Hexagonal Y3FeIn5 from first principles

This crystal was derived from Y3NiIn5 (P-62m; itself a constructed crystal) by replacing Ni by Fe.

Method
Structure relaxed by PBEsol in our DFT code. Also run on that structure: LDA (GPAW). Relaxed separately: the machine-learned potential MACE-MPA-0 and r2SCAN (our DFT code).

Computing times, on virtual CPUs of a shared AMD EPYC server
Method | k-points | One run
PBEsol (our DFT code) | 5×5×7 | 75 s on 1 CPU
LDA (GPAW) | 5×5×7 | not given
r2SCAN (our DFT code) | 5×5×7 | 96 s on 1 CPU
MACE-MPA-0 | n/a | under 1 s on 1 CPU
PBEsol+DMFT (w2dynamics) | 8×6×6 | not given
One run is the wall time to compute the 9-atom cell from scratch, at fixed geometry with those k-points, plus any analysis of its bands, orbitals and charges, which differs between methods. DMFT's k-points and times are for primitive cells, which can have fewer atoms, and one run covers its bands and all the iterations of its loop.

The density of states is a broadened average over interpolated bands, and can be 20% or more from the value at the Fermi level itself. Bulk Y3FeIn5 was computed with parallel spins. At its relaxed geometry under PBEsol, the lower of two antiparallel starts ends about 55 meV per magnetic atom lower, so the moment, gap and stability given are not the ground state's. A review of the runs doubts the highest phonon at Γ, formation energy, density of states and spin moment per atom from r2SCAN (our DFT code), as the run may have ended in a false, metastable or unconverged electronic or spin state.

Structure
Hexagonal, P-62m (No. 189), with a = 7.429 Å, c = 4.323 Å
Fe 1a (0, 0, 0)
Y 3f (0, 0.3948, 0)
In 2d (1/3, 2/3, 1/2), 3g (0, 0.7622, 1/2)

Properties
Property | PBEsol | MACE-MPA-0 | r2SCAN | LDA
Formation energy (eV/atom) | −0.408 | −0.350 | −0.463 | n/a
Spin moment per atom (μB) | 0.16 | n/a | 0.23 | 0.15
Volume per atom (Å³) | 22.96 | 24.11 | 23.93 | n/a
Bulk modulus (GPa) | 75 | 62 | n/a | n/a
Density of states at E_F (states/eV per atom) | 0.83 | n/a | 0.66 | 0.91
Shear modulus (GPa) | 42 | 32 | n/a | n/a
Debye temperature from elasticity (K) | 281 | 247 | n/a | n/a
Highest phonon at Γ (cm⁻¹) | 183 | 167 | 180 | n/a

It has no band gap in PBEsol, and the states at the Fermi level are mainly Fe d and Y d. r2SCAN-L in the program VASP has no result, as it failed a test of convergence. Dynamical mean-field theory (PBEsol+DMFT in w2dynamics; U = 6.6 eV and J = 0.82 eV on Fe d) describes the paramagnet at 600 K. Such results depend on U and J. The paramagnet is a bad metal, in which d electrons of Fe scatter too strongly to form quasiparticles, so it has no mass enhancement. It has unscreened d moments of up to 2.0 μB.

Stability
At 0 K, PBEsol finds no imaginary vibration at the zone centre, though r2SCAN finds it unstable in this magnetic order.